Relaxed crystal structures

Ir2O3 (Pn-3m), relaxed in r2SCAN:
{"group": "Pn-3m", "origin": 2, "cell": {"a": 4.77}, "sites": [["Ir", "4b", 0, 0, 0], ["O", "6d", 0.25, 0.75, 0.75]]}

Ir2O3 (Ia-3), relaxed in r2SCAN:
{"group": "Ia-3", "cell": {"a": 9.681}, "sites": [["Ir", "8b", 0.25, 0.25, 0.25], ["Ir", "24d", 0.4668, 0, 0.25], ["O", "48e", 0.3896, 0.1535, 0.3859]]}

Ir2O3 (P-1), relaxed in r2SCAN:
{"group": "P-1", "cell": {"a": 5.436, "b": 4.549, "c": 35.917, "alpha": 90.9, "beta": 87.43, "gamma": 90}, "sites": [["Ir", "2i", 0.8211, 0.0045, 0.0359], ["Ir", "2i", 0.3211, 0.5045, 0.0359], ["Ir", "2i", 0.4634, 0.0136, 0.1077], ["Ir", "2i", 0.9634, 0.5135, 0.1077], ["Ir", "2i", 0.1055, 0.0225, 0.1795], ["Ir", "2i", 0.6055, 0.5225, 0.1795], ["Ir", "2i", 0.7477, 0.031, 0.2513], ["Ir", "2i", 0.2478, 0.5319, 0.2513], ["Ir", "2i", 0.3908, 0.0401, 0.323], ["Ir", "2i", 0.8912, 0.5403, 0.323], ["Ir", "2i", 0.0399, 0.0393, 0.3962], ["Ir", "2i", 0.5403, 0.5563, 0.3964], ["Ir", "2i", 0.2573, 0.3079, 0.4728], ["Ir", "2i", 0.7553, 0.2996, 0.473], ["Ir", "2i", 0.0114, 0.8165, 0.4632], ["Ir", "2i", 0.5124, 0.8049, 0.4639], ["O", "2i", 0.0174, 0.3182, 0.0579], ["O", "2i", 0.5174, 0.1964, 0.0579], ["O", "2i", 0.6248, 0.6909, 0.0139], ["O", "2i", 0.1248, 0.8126, 0.0139], ["O", "2i", 0.6596, 0.3272, 0.1297], ["O", "2i", 0.1596, 0.2054, 0.1297], ["O", "2i", 0.2671, 0.6998, 0.0857], ["O", "2i", 0.7671, 0.8217, 0.0857], ["O", "2i", 0.302, 0.336, 0.2015], ["O", "2i", 0.802, 0.2145, 0.2015], ["O", "2i", 0.9093, 0.7088, 0.1575], ["O", "2i", 0.4093, 0.8307, 0.1575], ["O", "2i", 0.9442, 0.3454, 0.2732], ["O", "2i", 0.4442, 0.2234, 0.2733], ["O", "2i", 0.5514, 0.7181, 0.2292], ["O", "2i", 0.0513, 0.8393, 0.2292], ["O", "2i", 0.5912, 0.3495, 0.3444], ["O", "2i", 0.0908, 0.2366, 0.3442], ["O", "2i", 0.1926, 0.7289, 0.3009], ["O", "2i", 0.6926, 0.8464, 0.301], ["O", "2i", 0.2573, 0.3326, 0.4175], ["O", "2i", 0.7602, 0.2693, 0.4175], ["O", "2i", 0.8332, 0.7442, 0.3729], ["O", "2i", 0.3328, 0.8455, 0.3728]]}

Ir2O3 (Pm), relaxed in r2SCAN:
{"group": "Pm", "cell": {"a": 4.473, "b": 3.139, "c": 63.325, "beta": 89.64}, "sites": [["Ir", "1a", 0, 0, 0], ["Ir", "1b", 0.5124, 0.5, 0.0362], ["Ir", "1a", 0.0128, 0, 0.072], ["Ir", "1b", 0.5089, 0.5, 0.1077], ["Ir", "1a", 0.0061, 0, 0.1434], ["Ir", "1b", 0.5028, 0.5, 0.1791], ["Ir", "1a", -0.0002, 0, 0.2148], ["Ir", "1b", 0.4965, 0.5, 0.2504], ["Ir", "1a", -0.0067, 0, 0.2861], ["Ir", "1b", 0.4902, 0.5, 0.3218], ["Ir", "1a", -0.013, 0, 0.3575], ["Ir", "1b", 0.4839, 0.5, 0.3932], ["Ir", "1a", -0.0193, 0, 0.4289], ["Ir", "1b", 0.4775, 0.5, 0.4646], ["Ir", "1a", -0.0256, 0, 0.5003], ["Ir", "1b", 0.4712, 0.5, 0.536], ["Ir", "1a", -0.0319, 0, 0.5716], ["Ir", "1b", 0.4651, 0.5, 0.6073], ["Ir", "1a", -0.0382, 0, 0.643], ["Ir", "1b", 0.4587, 0.5, 0.6787], ["Ir", "1a", -0.0449, 0, 0.7144], ["Ir", "1b", 0.4528, 0.5, 0.7501], ["Ir", "1a", -0.054, 0, 0.7859], ["Ir", "1b", 0.4296, 0.5, 0.8219], ["Ir", "1a", 0.7604, 0, 0.8618], ["Ir", "1b", 0.2565, 0.5, 0.861], ["Ir", "1a", 0.1225, 0, 0.8938], ["Ir", "1b", 0.6207, 0.5, 0.894], ["Ir", "1a", 0.4713, 0, 0.9286], ["Ir", "1b", 0.967, 0.5, 0.9282], ["Ir", "1a", 0.8282, 0, 0.9613], ["Ir", "1b", 0.3278, 0.5, 0.9604], ["O", "1b", 0.2488, 0.5, 0.9908], ["O", "1b", 0.7867, 0.5, 0.012], ["O", "1a", 0.2995, 0, 0.0246], ["O", "1a", 0.7173, 0, 0.0492], ["O", "1b", 0.2157, 0.5, 0.0591], ["O", "1b", 0.8144, 0.5, 0.0854], ["O", "1a", 0.3142, 0, 0.0943], ["O", "1a", 0.7024, 0, 0.1212], ["O", "1b", 0.2015, 0.5, 0.1298], ["O", "1b", 0.8111, 0.5, 0.157], ["O", "1a", 0.3105, 0, 0.1655], ["O", "1a", 0.6949, 0, 0.1927], ["O", "1b", 0.1942, 0.5, 0.2011], ["O", "1b", 0.8054, 0.5, 0.2284], ["O", "1a", 0.3046, 0, 0.2368], ["O", "1a", 0.6885, 0, 0.2641], ["O", "1b", 0.1877, 0.5, 0.2725], ["O", "1b", 0.799, 0.5, 0.2998], ["O", "1a", 0.2982, 0, 0.3082], ["O", "1a", 0.6822, 0, 0.3355], ["O", "1b", 0.1814, 0.5, 0.3439], ["O", "1b", 0.7927, 0.5, 0.3712], ["O", "1a", 0.2919, 0, 0.3796], ["O", "1a", 0.6758, 0, 0.4068], ["O", "1b", 0.1751, 0.5, 0.4153], ["O", "1b", 0.7863, 0.5, 0.4425], ["O", "1a", 0.2856, 0, 0.4509], ["O", "1a", 0.6695, 0, 0.4782], ["O", "1b", 0.1688, 0.5, 0.4866], ["O", "1b", 0.78, 0.5, 0.5139], ["O", "1a", 0.2793, 0, 0.5223], ["O", "1a", 0.6632, 0, 0.5496], ["O", "1b", 0.1625, 0.5, 0.558], ["O", "1b", 0.7737, 0.5, 0.5853], ["O", "1a", 0.273, 0, 0.5937], ["O", "1a", 0.6571, 0, 0.621], ["O", "1b", 0.1563, 0.5, 0.6294], ["O", "1b", 0.7671, 0.5, 0.6566], ["O", "1a", 0.2661, 0, 0.6651], ["O", "1a", 0.6518, 0, 0.6923], ["O", "1b", 0.1511, 0.5, 0.7009], ["O", "1b", 0.758, 0.5, 0.7278], ["O", "1a", 0.2566, 0, 0.7367], ["O", "1a", 0.6529, 0, 0.7631], ["O", "1b", 0.1529, 0.5, 0.7729], ["O", "1b", 0.7311, 0.5, 0.7975], ["O", "1a", 0.2166, 0, 0.81], ["O", "1a", 0.6747, 0, 0.8314]]}

Ir2O3 (Pmn21), relaxed in r2SCAN:
{"group": "Pmn2_1", "cell": {"a": 3.155, "b": 55.968, "c": 4.412}, "sites": [["Ir", "2a", 0, 0.6133, -0.014], ["Ir", "2a", 0, 0.6948, -0.0143], ["Ir", "2a", 0, 0.7762, -0.0142], ["Ir", "2a", 0, 0.8576, -0.0144], ["Ir", "2a", 0, 0.939, -0.0144], ["Ir", "2a", 0, 0.0203, -0.0144], ["Ir", "2a", 0, 0.1017, -0.0144], ["Ir", "2a", 0, 0.1831, -0.0143], ["Ir", "2a", 0, 0.2645, -0.0142], ["Ir", "2a", 0, 0.3459, -0.0133], ["Ir", "2a", 0, 0.4285, -0.0132], ["Ir", "2a", 0, 0.4616, 0.5], ["Ir", "2a", 0, 0.536, 0.5074], ["Ir", "2a", 0, 0.5009, 0.871], ["O", "2a", 0, 0.5899, 0.6628], ["O", "2a", 0, 0.6386, 0.2948], ["O", "2a", 0, 0.6696, 0.6793], ["O", "2a", 0, 0.7201, 0.2913], ["O", "2a", 0, 0.7509, 0.6805], ["O", "2a", 0, 0.8015, 0.2911], ["O", "2a", 0, 0.8322, 0.6804], ["O", "2a", 0, 0.8829, 0.291], ["O", "2a", 0, 0.9136, 0.6802], ["O", "2a", 0, 0.9643, 0.291], ["O", "2a", 0, 0.995, 0.6803], ["O", "2a", 0, 0.0457, 0.2909], ["O", "2a", 0, 0.0764, 0.6802], ["O", "2a", 0, 0.1271, 0.291], ["O", "2a", 0, 0.1578, 0.6803], ["O", "2a", 0, 0.2085, 0.2912], ["O", "2a", 0, 0.2391, 0.6804], ["O", "2a", 0, 0.2898, 0.2915], ["O", "2a", 0, 0.3206, 0.6795], ["O", "2a", 0, 0.3708, 0.2974], ["O", "2a", 0, 0.4026, 0.6723]]}

Ir (P63/mmc), no spin, relaxed in r2SCAN:
{"group": "P6_3/mmc", "cell": {"a": 2.728, "c": 4.427}, "sites": [["Ir", "2c", "1/3", "2/3", 0.25]]}

Ir2O3 (Imma), relaxed in r2SCAN:
{"group": "Imma", "cell": {"a": 3.227, "b": 6.276, "c": 11.05}, "sites": [["Ir", "4e", 0, 0.25, 0.1623], ["Ir", "4e", 0, 0.25, 0.6336], ["O", "8h", 0, 0.5554, 0.1434], ["O", "4e", 0, 0.25, 0.4592]]}

Ir4O7 (Imma), no spin, relaxed in r2SCAN:
{"group": "Imma", "cell": {"a": 3.197, "b": 6.312, "c": 23.724}, "sites": [["Ir", "4e", 0, 0.25, 0.2098], ["Ir", "4e", 0, 0.25, 0.6971], ["Ir", "4e", 0, 0.25, 0.431], ["Ir", "4e", 0, 0.25, 0.9345], ["O", "8h", 0, 0.5545, 0.2015], ["O", "8h", 0, 0.4397, 0.0672], ["O", "4e", 0, 0.25, 0.3505], ["O", "4e", 0, 0.25, 0.6158], ["O", "4e", 0, 0.25, 0.5147]]}

Ir2O3 (Pmn21), relaxed in r2SCAN:
{"group": "Pmn2_1", "cell": {"a": 3.143, "b": 39.247, "c": 4.515}, "sites": [["Ir", "2a", 0, 0.6861, -0.0119], ["Ir", "2a", 0, 0.8002, -0.0111], ["Ir", "2a", 0, 0.9144, -0.0108], ["Ir", "2a", 0, 0.0286, -0.0107], ["Ir", "2a", 0, 0.1427, -0.0108], ["Ir", "2a", 0, 0.2569, -0.0102], ["Ir", "2a", 0, 0.371, 0], ["Ir", "2a", 0, 0.4488, 0.3389], ["Ir", "2a", 0, 0.5525, 0.3462], ["Ir", "2a", 0, 0.5002, 0.7004], ["O", "2a", 0, 0.603, 0.3351], ["O", "2a", 0, 0.6534, 0.6666], ["O", "2a", 0, 0.7207, 0.3016], ["O", "2a", 0, 0.7654, 0.6787], ["O", "2a", 0, 0.8352, 0.2983], ["O", "2a", 0, 0.8793, 0.6801], ["O", "2a", 0, 0.9494, 0.2982], ["O", "2a", 0, 0.9935, 0.6804], ["O", "2a", 0, 0.0636, 0.2982], ["O", "2a", 0, 0.1077, 0.6802], ["O", "2a", 0, 0.1777, 0.2984], ["O", "2a", 0, 0.222, 0.6789], ["O", "2a", 0, 0.2912, 0.3042], ["O", "2a", 0, 0.3369, 0.6708], ["O", "2a", 0, 0.4016, 0.327]]}

Ir2O3 (Pm), relaxed in r2SCAN:
{"group": "Pm", "cell": {"a": 4.509, "b": 3.145, "c": 54.838, "beta": 88.19}, "sites": [["Ir", "1a", 0.989, 0, 0], ["Ir", "1b", 0.4858, 0.5, 0.0409], ["Ir", "1a", 0.9681, 0, 0.0818], ["Ir", "1b", 0.4533, 0.5, 0.1227], ["Ir", "1a", 0.9375, 0, 0.1636], ["Ir", "1b", 0.4218, 0.5, 0.2045], ["Ir", "1a", 0.9059, 0, 0.2454], ["Ir", "1b", 0.3901, 0.5, 0.2864], ["Ir", "1a", 0.8743, 0, 0.3273], ["Ir", "1b", 0.3586, 0.5, 0.3682], ["Ir", "1a", 0.8429, 0, 0.4091], ["Ir", "1b", 0.3271, 0.5, 0.45], ["Ir", "1a", 0.8114, 0, 0.4909], ["Ir", "1b", 0.2957, 0.5, 0.5318], ["Ir", "1a", 0.78, 0, 0.5727], ["Ir", "1b", 0.2642, 0.5, 0.6136], ["Ir", "1a", 0.7487, 0, 0.6545], ["Ir", "1b", 0.2319, 0.5, 0.6954], ["Ir", "1a", 0.7179, 0, 0.7363], ["Ir", "1b", 0.1901, 0.5, 0.7772], ["Ir", "1a", 0.3514, 0, 0.8322], ["Ir", "1b", 0.8559, 0.5, 0.833], ["Ir", "1a", 0.6942, 0, 0.8695], ["Ir", "1b", 0.1963, 0.5, 0.8695], ["Ir", "1a", 0.3274, 0, 0.9076], ["Ir", "1b", 0.8266, 0.5, 0.908], ["Ir", "1a", 0.674, 0, 0.9444], ["Ir", "1b", 0.1669, 0.5, 0.9451], ["O", "1a", 0.6682, 0, 0.9783], ["O", "1b", 0.1597, 0.5, 0.9814], ["O", "1b", 0.8169, 0.5, 0.0175], ["O", "1a", 0.3089, 0, 0.0245], ["O", "1a", 0.6638, 0, 0.0572], ["O", "1b", 0.163, 0.5, 0.0658], ["O", "1b", 0.7728, 0.5, 0.0977], ["O", "1a", 0.2691, 0, 0.1069], ["O", "1a", 0.6381, 0, 0.1385], ["O", "1b", 0.1347, 0.5, 0.1478], ["O", "1b", 0.7403, 0.5, 0.1794], ["O", "1a", 0.2366, 0, 0.1888], ["O", "1a", 0.6069, 0, 0.2203], ["O", "1b", 0.1033, 0.5, 0.2297], ["O", "1b", 0.7084, 0.5, 0.2612], ["O", "1a", 0.2048, 0, 0.2706], ["O", "1a", 0.5754, 0, 0.3021], ["O", "1b", 0.0718, 0.5, 0.3115], ["O", "1b", 0.6769, 0.5, 0.343], ["O", "1a", 0.1733, 0, 0.3524], ["O", "1a", 0.544, 0, 0.3839], ["O", "1b", 0.0404, 0.5, 0.3933], ["O", "1b", 0.6454, 0.5, 0.4248], ["O", "1a", 0.1418, 0, 0.4342], ["O", "1a", 0.5124, 0, 0.4657], ["O", "1b", 0.0089, 0.5, 0.4751], ["O", "1b", 0.614, 0.5, 0.5067], ["O", "1a", 0.1104, 0, 0.5161], ["O", "1a", 0.481, 0, 0.5476], ["O", "1b", 0.9774, 0.5, 0.557], ["O", "1b", 0.5827, 0.5, 0.5885], ["O", "1a", 0.0791, 0, 0.5979], ["O", "1a", 0.4492, 0, 0.6294], ["O", "1b", 0.9455, 0.5, 0.6387], ["O", "1b", 0.5523, 0.5, 0.6704], ["O", "1a", 0.0489, 0, 0.6795], ["O", "1a", 0.4145, 0, 0.7115], ["O", "1b", 0.9086, 0.5, 0.7201], ["O", "1b", 0.5277, 0.5, 0.7527], ["O", "1a", 0.0302, 0, 0.7598], ["O", "1a", 0.3506, 0, 0.7957], ["O", "1b", 0.8579, 0.5, 0.7991]]}

Ir2O3 (P-1), relaxed in r2SCAN:
{"group": "P-1", "cell": {"a": 5.419, "b": 4.601, "c": 26.561, "alpha": 91.47, "beta": 88.25, "gamma": 90.01}, "sites": [["Ir", "2i", 0.8229, 0.0072, 0.0483], ["Ir", "2i", 0.3229, 0.5073, 0.0483], ["Ir", "2i", 0.4691, 0.0212, 0.1449], ["Ir", "2i", -0.0308, 0.522, 0.1449], ["Ir", "2i", 0.1182, 0.0342, 0.2417], ["Ir", "2i", 0.6181, 0.5375, 0.2417], ["Ir", "2i", 0.7831, 0.0544, 0.34], ["Ir", "2i", 0.283, 0.5458, 0.3401], ["Ir", "2i", 1.0075, 0.3212, 0.455], ["Ir", "2i", 0.5053, 0.3211, 0.4553], ["Ir", "2i", 0.7567, 0.8221, 0.4624], ["Ir", "2i", 0.2556, 0.8144, 0.4626], ["O", "2i", 0.0212, 0.3211, 0.078], ["O", "2i", 0.5213, 0.2022, 0.078], ["O", "2i", 0.6252, 0.6925, 0.0187], ["O", "2i", 0.1252, 0.813, 0.0187], ["O", "2i", 0.6696, 0.3323, 0.175], ["O", "2i", 0.1696, 0.2198, 0.175], ["O", "2i", 0.2704, 0.7082, 0.1152], ["O", "2i", 0.7703, 0.8261, 0.1152], ["O", "2i", 0.3256, 0.3332, 0.2727], ["O", "2i", 0.8255, 0.2473, 0.2727], ["O", "2i", 0.9139, 0.7287, 0.2112], ["O", "2i", 0.4139, 0.8342, 0.2112], ["O", "2i", 0.014, 0.3165, 0.3759], ["O", "2i", 0.5159, 0.2954, 0.3759], ["O", "2i", 0.5606, 0.7602, 0.3064], ["O", "2i", 0.0608, 0.8306, 0.3062], ["O", "2i", 0.7744, 0.7954, 0.3928], ["O", "2i", 0.2728, 0.8197, 0.393]]}

Ir2O3 (P21/c), relaxed in r2SCAN:
{"group": "P2_1/c", "cell": {"a": 35.984, "b": 4.513, "c": 5.456, "beta": 91.43}, "sites": [["Ir", "4e", 0.0256, 0.2496, 0.0059], ["Ir", "4e", 0.0383, 0.7462, 0.2556], ["Ir", "4e", 0.1035, 0.5073, 0.2625], ["Ir", "4e", 0.177, 0.5001, 0.9486], ["Ir", "4e", 0.2487, 0.5005, 0.6276], ["Ir", "4e", 0.3205, 0, 0.8054], ["Ir", "4e", 0.3923, 0.5, 0.9832], ["Ir", "4e", 0.4641, 0, 0.1611], ["O", "4e", 0.0817, 0.2208, 0.0321], ["O", "4e", 0.1273, 0.7024, 0.9834], ["O", "4e", 0.1555, 0.1962, 0.7361], ["O", "4e", 0.1992, 0.6929, 0.6592], ["O", "4e", 0.2266, 0.1905, 0.419], ["O", "4e", 0.2709, 0.6907, 0.3361], ["O", "4e", 0.2983, 0.1905, 0.097], ["O", "4e", 0.3426, 0.6903, 0.0136], ["O", "4e", 0.3702, 0.1902, 0.7751], ["O", "4e", 0.4144, 0.6902, 0.6914], ["O", "4e", 0.442, 0.1903, 0.4529], ["O", "4e", 0.4862, 0.6903, 0.3692]]}
